Relaxed surfaces of Ba2TiO4 (I4/mmm)

Miller indices refer to the conventional cell with roughly a = 4.0 Å, c = 13.3 Å. A slab's termination, or an adsorbate's site, needn't be the most stable one. Unless it was free, the lattice is the bulk crystal's, which may come from another functional.

A (211) slab (24 Ba, 48 O and 12 Ti atoms), relaxed in r2SCAN+rVV10:
84
Lattice="8.9251 0 0 -3.5701 13.4055 0 0 0 26.4148" pbc="T T F"
O -1.982 13.304 8.011
O 2.953 8.501 8.241
Ba -0.035 4.669 8.277
O 2.649 5.131 8.334
Ba 2.707 11.406 8.29
O 0.094 2.088 8.744
O 7.047 6.621 8.84
O 0.914 13.343 8.831
Ti 0.117 0.163 8.937
Ti 2.528 6.867 8.924
Ba 2.783 1.949 9.08
O 5.089 11.508 9.053
Ba 5.376 8.816 9.354
O 7.092 0.189 9.635
O 0.855 6.856 9.641
Ba -0.923 11.665 9.846
Ba 5.334 4.9 9.963
Ti 5.371 0.342 10.34
O 5.234 2.245 10.376
O 3.593 6.875 10.401
Ti -1.04 7.03 10.404
O -0.983 8.922 10.362
O 0.867 0.216 10.618
O -0.854 4.913 10.727
O 1.821 11.6 10.751
Ba 8.013 2.29 11.203
Ba 1.693 9.006 11.263
O 3.528 0.344 11.42
O 6.238 7.024 11.408
Ba 4.445 11.867 11.688
Ba 1.723 5.163 11.759
O 4.459 9.108 11.911
O 1.762 2.458 12.062
Ti 1.898 0.502 12.333
O 6.277 0.476 12.395
O 0 7.164 12.361
Ti 4.465 7.198 12.381
O 4.459 5.191 12.459
O -1.798 11.914 12.586
Ba 4.461 2.492 12.968
Ba -1.811 9.2 13.001
O 2.702 7.282 13.12
O -0.024 0.61 13.295
Ba 7.142 5.399 13.447
Ba 0.919 12.097 13.414
O 0.906 9.383 13.828
Ti 7.138 0.694 14.033
O 7.143 2.7 13.956
O 5.326 7.415 14.019
O 2.678 0.727 14.054
Ti 0.779 7.389 14.082
O 0.916 5.433 14.353
O 3.574 12.189 14.504
Ba 0.955 2.728 14.656
Ba 3.587 9.429 14.726
O 5.364 0.867 15.007
O -0.85 7.547 14.995
Ba 3.59 5.601 15.211
Ba -2.586 12.291 15.152
O 3.531 2.978 15.688
O 6.211 9.697 15.664
O 1.811 7.675 15.797
Ti 3.718 0.861 16.011
O 8.009 1.016 16.013
O 6.369 5.646 16.038
Ti 6.232 7.549 16.075
O 0.09 12.374 16.053
Ba 6.269 2.991 16.452
Ba 0.03 9.631 16.569
O 1.822 1.035 16.774
O 4.51 7.702 16.78
Ba 2.656 12.481 17.061
Ba -0.106 5.942 17.335
O 2.943 9.789 17.362
Ti 0.149 1.024 17.491
Ti 2.56 7.729 17.477
O 4.555 1.271 17.575
O -1.807 7.953 17.584
O 2.584 5.803 17.67
O 0.029 2.76 18.081
Ba 2.713 3.222 18.138
Ba 5.325 9.891 18.125
O 5.079 12.795 18.174
O 1.089 7.992 18.404

A (001) slab (4 Ba, 8 O and 2 Ti atoms), relaxed in r2SCAN+rVV10 with the first 4 atoms held:
14
Lattice="3.9914 0 0 0 3.9914 0 0 0 26.3883" pbc="T T F"
O 0 0 11.845
Ba 1.996 1.996 11.801
O 1.996 1.996 14.543
Ba 0 0 14.588
O 0 0 7.921
Ba 1.996 1.996 7.95
Ti 0 0 9.853
O 1.996 0 9.855
O 0 1.996 9.855
O 1.996 0 16.533
O 0 1.996 16.533
Ti 1.996 1.996 16.536
Ba 0 0 18.438
O 1.996 1.996 18.467

A (110) slab (8 Ba, 16 O and 4 Ti atoms), relaxed in r2SCAN+rVV10 with the first 12 atoms held:
28
Lattice="5.6447 0 0 -2.8224 6.6431 0 0 0 27.0895" pbc="T T F"
Ti 2.822 0 12.134
Ba 0 1.928 12.134
O 2.822 1.973 12.134
O 0 4.67 12.134
Ba 2.822 4.715 12.134
O 1.411 0 13.545
O 4.234 0 13.545
Ti 0 0 14.956
Ba 2.822 1.928 14.956
O 0 1.973 14.956
Ba 0 4.715 14.956
O 2.822 4.67 14.956
O 1.651 0 8.189
Ti 0.275 0 9.324
O -0.132 1.886 9.278
Ba 2.877 1.986 9.288
Ba 0.055 4.657 9.288
O 2.69 4.757 9.278
O 4.069 0 10.664
O 1.321 0 10.832
O 4.143 0 16.258
O 1.247 0 16.426
Ti 3.098 0 17.766
O 2.69 1.886 17.811
Ba 0.055 1.986 17.801
Ba 2.877 4.657 17.801
O -0.132 4.757 17.811
O 4.473 0 18.9

A (112) slab (16 Ba, 32 O and 8 Ti atoms), relaxed in r2SCAN+rVV10:
56
Lattice="7.2178 0 0 0 11.2895 0 0 0 26.1906" pbc="T T F"
O 0.594 3.825 8.185
O 0.594 9.469 8.185
O 5.908 0.269 8.32
O 5.908 5.914 8.32
Ba 5.559 2.735 8.407
Ba 5.559 8.38 8.407
Ti 0.188 5.287 9.156
Ti 0.188 10.932 9.156
O 1.878 0.148 9.871
O 1.878 5.793 9.871
Ba 1.852 2.737 10.109
Ba 1.852 8.381 10.109
O 6.742 1.57 10.544
O 6.742 7.215 10.544
O 6.698 4.325 10.572
O 6.698 9.969 10.572
Ba 4.414 0.022 10.941
O 4.347 2.904 10.944
Ba 4.414 5.666 10.941
O 4.347 8.549 10.944
Ti 6.152 2.78 11.812
Ti 6.152 8.424 11.812
Ba 0.655 0.033 12.565
O 0.744 2.919 12.643
Ba 0.655 5.678 12.565
O 0.744 8.564 12.643
O 5.578 1.484 13.068
O 5.547 4.306 13.122
O 5.578 7.128 13.068
O 5.547 9.951 13.122
O 3.163 0.097 13.547
O 3.163 5.742 13.547
Ba 3.251 2.855 13.626
Ba 3.251 8.5 13.626
Ti 4.972 5.602 14.379
Ti 4.972 11.247 14.379
O 6.778 0.082 15.247
Ba 6.71 2.844 15.25
O 6.778 5.726 15.247
Ba 6.71 8.489 15.25
O 4.427 1.502 15.619
O 4.383 4.393 15.646
O 4.427 7.147 15.619
O 4.383 10.037 15.646
Ba 2.055 5.559 16.081
Ba 2.055 11.204 16.081
O 2.029 2.97 16.32
O 2.029 8.615 16.32
Ti 3.719 2.465 17.035
Ti 3.719 8.11 17.035
Ba 5.566 5.558 17.784
Ba 5.566 11.202 17.784
O 5.216 3.091 17.871
O 5.216 8.736 17.871
O 3.312 1.002 18.005
O 3.312 6.647 18.005

A (323) slab (40 Ba, 80 O and 20 Ti atoms), relaxed in r2SCAN+rVV10:
140
Lattice="10.7621 0 0 -0.681 18.3132 0 0 0 26.5398" pbc="T T F"
O 7.318 3.519 7.334
O 7.042 12.355 7.35
O 9.454 0.567 8.104
Ba 9.654 2.951 8.39
Ba 2.92 3.541 8.47
O 0.611 8.034 8.538
Ba 2.548 12.77 8.512
Ti 5.858 12.34 8.645
Ba 9.283 12.297 8.604
O 0.33 17.113 8.565
O 4.98 1.891 8.693
Ti 6.237 3.247 8.659
O 4.611 10.988 8.754
O 2.988 6.148 9.027
O 0.674 10.813 9.03
O 1.207 1.676 9.096
O 2.62 15.285 9.075
Ba 2.979 8.844 9.347
O 4.933 13.802 9.305
Ba 2.585 18.02 9.313
Ti 9.996 18.275 9.309
Ba 7.368 0.072 9.434
O 5.311 4.657 9.419
Ba 6.939 9.256 9.533
Ti -0.253 9.12 9.609
O 7.431 2.86 10.01
O 9.061 7.83 10.047
O 6.995 12.061 10.041
O 5.306 7.406 10.228
O 4.954 16.538 10.199
O 8.775 16.926 10.17
Ti 4.074 5.944 10.434
O 9.125 10.491 10.394
Ba 0.687 6.126 10.471
Ti 3.774 15.114 10.451
Ba 0.315 15.362 10.491
O 9.628 1.354 10.706
Ba 7.518 5.687 10.704
Ba 7.135 14.847 10.756
O 2.951 4.261 10.97
O 9.357 13.175 11.043
O 2.556 13.349 10.966
O 9.709 4.076 11.112
O 0.74 8.825 11.124
O 0.479 17.958 11.194
O 2.953 7.082 11.613
Ba 1.2 2.29 11.666
Ti 8.581 2.491 11.653
Ba 5.115 2.74 11.661
Ba 0.834 11.489 11.726
Ti 8.172 11.645 11.696
Ba 4.729 11.931 11.687
O 2.636 16.249 11.656
O 7.305 1.087 12.139
O 6.947 10.158 12.054
O 3.482 0.717 12.249
O 5.248 5.439 12.24
O 3.091 9.834 12.199
O 4.874 14.555 12.178
O 7.409 3.835 12.736
Ba 9.23 8.57 12.705
O 7.09 12.892 12.693
Ti 1.578 17.54 12.662
Ba 8.926 17.745 12.671
Ti 1.925 8.379 12.779
Ba 5.265 8.151 12.864
Ba 4.936 17.295 12.856
O 0.629 6.866 13.143
O 9.31 11.233 13.191
O 0.316 16.056 13.224
O 9.653 2.191 13.349
O 7.204 15.681 13.316
O 7.572 6.558 13.397
Ba 2.936 5.273 13.676
Ba 2.584 14.442 13.684
O 1.111 0.532 13.847
Ba 9.733 4.854 13.835
Ti 6.276 5.045 13.761
O 0.792 9.589 13.803
Ba 9.356 13.992 13.869
Ti 5.942 14.197 13.878
O 5.11 3.59 14.34
O 2.953 7.985 14.3
O 4.719 12.707 14.29
O 0.896 12.337 14.401
O 2.646 17.182 14.361
O 1.254 3.266 14.486
Ti 0.029 1.778 14.844
Ba 7.367 1.935 14.814
Ba 3.472 1.493 14.853
O 5.248 6.342 14.927
Ba 3.086 10.684 14.879
Ti -0.38 10.932 14.887
Ba 7.001 11.134 14.873
O 4.884 15.488 14.884
O 7.041 13.779 15.346
O 7.461 4.599 15.416
O 9.254 9.348 15.428
O 9.606 0.248 15.497
O 5.645 0.075 15.574
O 5.25 9.162 15.57
Ba 0.683 7.737 15.836
O 9.335 12.07 15.834
Ba 0.385 16.89 15.784
Ba 7.205 16.375 16.049
O 9.838 2.933 16.146
Ba 7.514 7.298 16.069
Ti 4.127 7.48 16.106
Ti 3.746 16.623 16.088
O 2.895 6.017 16.311
O 2.566 15.199 16.341
O 9.507 14.811 16.369
O 1.206 1.363 16.499
O 9.902 5.594 16.493
O 0.77 10.563 16.53
Ti 8.454 4.304 16.931
Ba 1.262 4.168 17.006
O 2.89 8.767 17.121
Ba 0.833 13.352 17.105
Ba 5.222 4.579 17.193
Ti 8.286 13.462 17.231
Ba 4.935 13.717 17.227
O 2.587 17.935 17.235
O 6.994 11.748 17.444
O 7.527 2.611 17.51
O 5.213 7.275 17.512
O 4.9 16.452 17.465
O 3.59 2.436 17.786
O 3.221 11.533 17.847
Ti 2.343 1.083 17.895
Ba 9.68 1.127 17.936
Ti 1.964 10.176 17.881
Ba 5.653 0.653 18.028
O 7.59 5.389 18.001
O 7.19 14.624 17.975
Ba 5.281 9.882 18.069
Ba 9.309 10.473 18.15
O 9.509 12.857 18.436
O 1.159 1.069 19.19
O 0.883 9.905 19.205

A (312) slab (18 Ba, 36 O and 9 Ti atoms), relaxed in r2SCAN+rVV10 with the first 25 atoms held:
63
Lattice="7.2178 0 0 2.8032 11.8249 0 0 0 26.9685" pbc="T T F"
Ba 6.785 3.88 11.62
O 4.619 9.808 11.628
O 5.562 1.403 11.88
O 3.355 7.315 11.88
O 2.091 4.823 12.132
Ba 7.143 10.75 12.14
Ti 3.907 5.5 12.5
Ba 0.671 0.25 12.86
O 5.722 6.178 12.868
O 4.459 3.685 13.12
O 9.469 9.598 13.12
O 3.195 1.193 13.372
Ba 8.246 7.12 13.38
Ti 5.01 1.871 13.74
O 6.826 2.548 14.108
Ba 4.578 8.445 14.1
O 5.562 0.056 14.36
O 3.355 5.968 14.36
Ba 2.132 3.491 14.62
O 7.102 9.388 14.612
Ti 8.917 10.066 14.98
Ba 5.681 4.816 15.34
O 3.515 10.743 15.348
O 4.459 2.338 15.6
O 2.251 8.251 15.6
Ba 0.707 2.922 8.055
O 4.504 6.202 8.231
O 6.814 0.322 8.256
Ba 8.422 9.925 8.515
O 3.134 3.839 8.586
Ti 4.858 4.609 8.875
O 6.873 4.978 9.034
O 5.58 2.643 9.329
Ba 4.56 11.206 9.33
O 3.332 8.811 9.416
Ba 2.14 6.211 9.581
O 4.341 0.04 9.66
Ti 6.051 0.945 9.872
Ba 5.599 7.472 10.307
O 0.81 1.609 10.351
O 4.5 5.023 10.664
O 8.133 8.464 10.748
O 9.487 10.932 10.706
Ba 3.266 2.525 10.911
Ti 2.815 9.145 11.225
Ba 5.962 11.688 15.81
O 8.131 5.634 15.883
Ti 2.908 6.456 16.379
O 4.625 7.195 16.544
Ba 6.867 1.202 16.622
O 3.398 4.6 16.913
O 8.376 10.567 16.855
Ba 7.135 7.977 17.024
O 2.134 2.285 17.224
Ti 4.064 2.799 17.331
O 5.791 3.435 17.684
O 2.156 6.902 17.989
O 4.516 1.037 18.096
Ba 3.379 9.284 18.058
Ba 1.068 4.445 18.209
O 5.95 10.11 18.187
Ti 7.507 11.025 18.469
O 8.7 10.376 19.542

A (113) slab (18 Ba, 36 O and 9 Ti atoms), relaxed in r2SCAN+rVV10:
63
Lattice="5.6447 0 0 2.8224 15.7548 0 0 0 27.7006" pbc="T T F"
Ba 5.565 14.097 8.133
O 3.04 14.392 8.118
O 3.851 0.633 8.167
Ti 5.302 0.115 9.085
Ba 2.729 5.565 9.221
O 5.913 5.93 9.171
O 3.819 7.83 9.346
O 5.794 1.713 10.009
Ti 5.281 7.266 10.243
Ba 2.747 1.653 10.254
Ba 2.84 12.736 10.427
O 5.735 12.698 10.408
O 7.158 15.023 10.412
O 4.379 15.069 10.354
O 5.787 8.807 11.226
Ba 2.727 8.774 11.44
O 2.897 3.962 11.533
Ba 5.665 4.036 11.539
O 4.318 6.337 11.523
O 1.567 6.393 11.503
Ti 5.602 14.279 11.515
Ba 0.032 0.127 12.541
O 2.908 0.211 12.616
Ti 2.775 5.62 12.67
O 2.893 11.09 12.719
Ba 5.652 11.117 12.705
O 4.283 13.518 12.673
O 7.131 13.494 12.709
Ba 5.673 7.2 13.688
O 1.48 4.863 13.825
O 2.914 7.277 13.762
O 5.736 2.41 13.939
O 4.302 4.824 13.876
Ti 2.783 12.721 13.85
Ba 2.85 2.487 14.012
Ti 5.597 4.068 15.031
O 4.283 11.925 15.028
O 7.131 11.948 14.992
Ba 5.652 14.326 14.996
O 2.893 14.353 14.981
O 5.73 9.476 15.085
Ba 2.854 9.56 15.159
O 4.39 3.294 16.198
O 1.496 3.351 16.178
Ba 2.842 5.652 16.162
O 5.72 5.726 16.167
Ti 5.602 11.164 16.185
Ba 5.549 0.914 16.261
O 2.965 0.88 16.475
O 4.379 10.373 17.347
O 7.158 10.419 17.288
Ba 2.84 12.706 17.274
O 5.735 12.745 17.293
Ba 5.569 8.034 17.447
Ti 2.458 2.421 17.458
O 2.971 7.975 17.692
O 0.997 1.858 18.354
O 3.091 3.758 18.53
Ba 5.551 4.122 18.48
Ti 2.48 9.572 18.616
O 6.673 9.055 19.534
O 3.04 11.05 19.583
Ba 5.565 11.346 19.568

A (114) slab (10 Ba, 20 O and 5 Ti atoms), relaxed in r2SCAN+rVV10:
35
Lattice="5.6447 0 0 2.8224 8.7174 0 0 0 26.9577" pbc="T T F"
O 3.036 0.158 8.005
Ba 8.382 8.576 7.995
O 1.022 2.133 8.325
Ti 2.473 1.49 9.166
O 2.906 6.885 10.063
Ba 5.657 6.927 10.088
O 4.378 0.531 10.312
O 2.966 2.934 10.302
O 1.505 0.471 10.363
Ba 5.56 2.875 10.524
Ti 2.774 8.314 11.366
Ba 2.829 5.025 12.124
O 5.71 4.995 12.142
O 4.304 7.381 12.447
O 7.102 7.408 12.415
Ba 2.849 1.05 12.596
O 5.725 1.124 12.67
Ti 5.603 6.469 13.479
O 2.903 3.097 14.288
Ba 5.672 3.172 14.361
O 7.102 5.531 14.543
O 4.304 5.558 14.511
Ba 2.829 7.914 14.833
O 5.71 7.943 14.816
Ti 2.774 4.624 15.592
Ba 2.738 1.347 16.433
O 1.556 3.691 16.646
O 4.328 3.75 16.594
O 5.788 1.288 16.656
Ba 5.657 6.012 16.87
O 2.906 6.054 16.895
Ti 5.295 2.732 17.792
O 3.844 2.088 18.633
O 5.859 4.064 18.953
Ba 2.737 4.363 18.963

A (310) slab (18 Ba, 36 O and 9 Ti atoms), relaxed in r2SCAN+rVV10 with the first 23 atoms held:
63
Lattice="9.1629 0 0 0.4694 9.1509 0 0 0 27.1598" pbc="T T F"
O 6.99 2.288 11.687
O 2.643 6.863 11.687
Ti 8.294 0.915 12.318
O 0.561 2.274 12.318
Ba 2.549 4.163 12.318
Ba 5.345 6.819 12.318
O 7.333 8.707 12.318
O 5.251 4.118 12.949
O 0.904 8.693 12.949
Ba 5.157 1.417 13.58
Ba 7.953 4.073 13.58
O 0.778 5.962 13.58
Ti 2.208 7.321 13.58
O 3.638 8.679 13.58
O 7.859 1.373 14.211
O 3.512 5.948 14.211
Ba 1.398 1.328 14.842
O 3.386 3.217 14.842
Ti 4.816 4.575 14.842
O 6.246 5.934 14.842
Ba 8.234 7.823 14.842
O 6.12 3.203 15.473
O 1.773 7.778 15.473
O 8.033 1.19 7.959
Ti 9.133 0.032 8.681
Ba 3.338 3.118 8.661
Ba 6.347 5.977 8.661
O 1.476 1.348 8.771
O 8.211 7.746 8.771
O 6.055 3.272 9.166
O 1.85 7.698 9.179
Ba 6.081 0.528 9.657
Ba 8.794 3.105 9.657
O 1.86 4.935 9.66
O 4.608 7.546 9.66
Ti 2.995 6.493 9.897
O 4.406 5.008 10.363
O 8.735 0.45 10.474
Ti 5.69 3.656 10.946
O 4.211 2.277 10.996
O 7.142 5.062 10.996
Ba 2.285 0.425 11.056
Ba 9.091 6.891 11.056
Ba 1.604 5.165 16.064
Ba 4.392 7.813 16.064
O 5.952 0.422 16.199
Ti 7.45 1.803 16.214
O 8.906 3.228 16.199
O 8.704 0.483 16.69
O 4.378 5.036 16.757
O 2.225 0.56 17.324
O 8.959 6.958 17.324
Ba 4.319 2.311 17.352
Ba 7.103 4.956 17.352
Ti 1.307 8.269 17.567
O 7.024 2.251 18.005
O 2.63 6.877 17.987
Ti 3.849 5.593 18.469
Ba 0.654 2.196 18.596
Ba 7.406 8.61 18.596
O 3.066 4.03 18.933
O 5.451 6.296 18.933
O 0.693 8.915 19.128

A (213) slab (28 Ba, 56 O and 14 Ti atoms), relaxed in r2SCAN+rVV10:
98
Lattice="8.9251 0 0 -1.785 14.3247 0 0 0 27.3892" pbc="T T F"
O -0.114 7.725 7.548
O 0.169 1.614 8.181
O -0.074 13.718 8.193
Ba 2.737 1.722 8.506
Ba 5.269 5.092 8.73
Ba 1.779 9.013 8.698
Ba 4.436 12.302 8.744
O 3.467 7.05 8.833
Ti 7.955 7.057 8.914
Ti -1.613 14.274 8.893
O 2.713 14.251 8.862
O 7.912 5.256 9.254
O 6.223 7.562 9.348
O 6.758 12.425 9.517
O 7.098 0.356 9.601
O 4.295 9.703 9.631
O 5.214 2.583 9.688
Ti 5.397 0.735 10.213
Ti 4.381 7.914 10.227
Ba 8.059 2.758 10.291
O 0.03 7.753 10.285
Ba 1.827 5.658 10.415
Ba 0.958 12.844 10.386
O 0.894 0.539 10.53
Ba 7.065 9.997 10.496
O 4.547 5.842 11.035
O 0.911 10.227 11.109
O 2.689 8.096 11.185
O 3.586 13.083 11.163
O 3.522 0.997 11.253
O 1.755 3.142 11.296
Ti 1.849 1.325 12.021
Ba 7.075 6.385 11.985
O 5.37 8.458 11.951
Ba 6.186 13.545 11.982
O 6.259 1.385 12.104
Ti 0.888 8.523 12.066
Ba 3.572 10.594 12.148
Ba 4.48 3.423 12.154
O 0.912 6.609 12.677
O -0.84 8.803 12.778
O -0.022 1.704 12.92
O 6.278 10.955 12.88
O 0.025 13.834 12.857
O 7.119 3.883 13.033
Ba 3.607 7.053 13.537
Ba 2.725 14.192 13.539
Ti 7.188 2.012 13.649
O 1.775 9.146 13.638
Ti 6.199 9.154 13.74
O 2.688 2.021 13.752
Ba 0.855 4.113 13.853
Ba -0.048 11.299 13.851
O 6.269 7.283 14.356
O 7.109 0.211 14.509
O 4.485 9.462 14.469
O 2.652 11.657 14.532
O 5.302 2.363 14.611
O 3.551 4.557 14.712
Ba 0.89 0.572 15.241
Ba -0.018 7.744 15.235
Ti 3.574 2.643 15.323
O 7.129 9.781 15.285
O 8.018 2.709 15.438
Ba 6.312 4.782 15.404
Ti 2.614 9.841 15.368
Ba 5.417 11.946 15.407
O 2.707 8.024 16.093
O 0.941 10.169 16.136
O 1.773 3.07 16.204
O -0.909 12.408 16.227
O 3.552 0.939 16.281
O -0.084 5.324 16.354
Ba 6.323 1.169 16.893
O 3.569 10.627 16.86
Ba 2.635 5.508 16.974
Ba 1.719 12.647 17.003
O 4.432 3.413 17.104
Ba 5.329 8.408 17.098
Ti 0.081 3.252 17.162
Ti -0.934 10.431 17.176
O -0.751 8.583 17.701
O 0.168 1.464 17.758
O 6.289 10.81 17.788
O 4.844 13.066 17.872
O 7.165 3.604 18.041
O 5.476 5.91 18.135
Ti 5.432 4.109 18.475
O -0.036 11.24 18.527
Ti 4.291 11.217 18.496
O 0.995 4.116 18.556
Ba 7.167 13.189 18.645
Ba 2.683 2.154 18.691
Ba 8.119 6.074 18.66
Ba 1.726 9.444 18.883
O 4.293 9.552 19.208
O 2.752 11.773 19.196
O 4.577 3.442 19.842
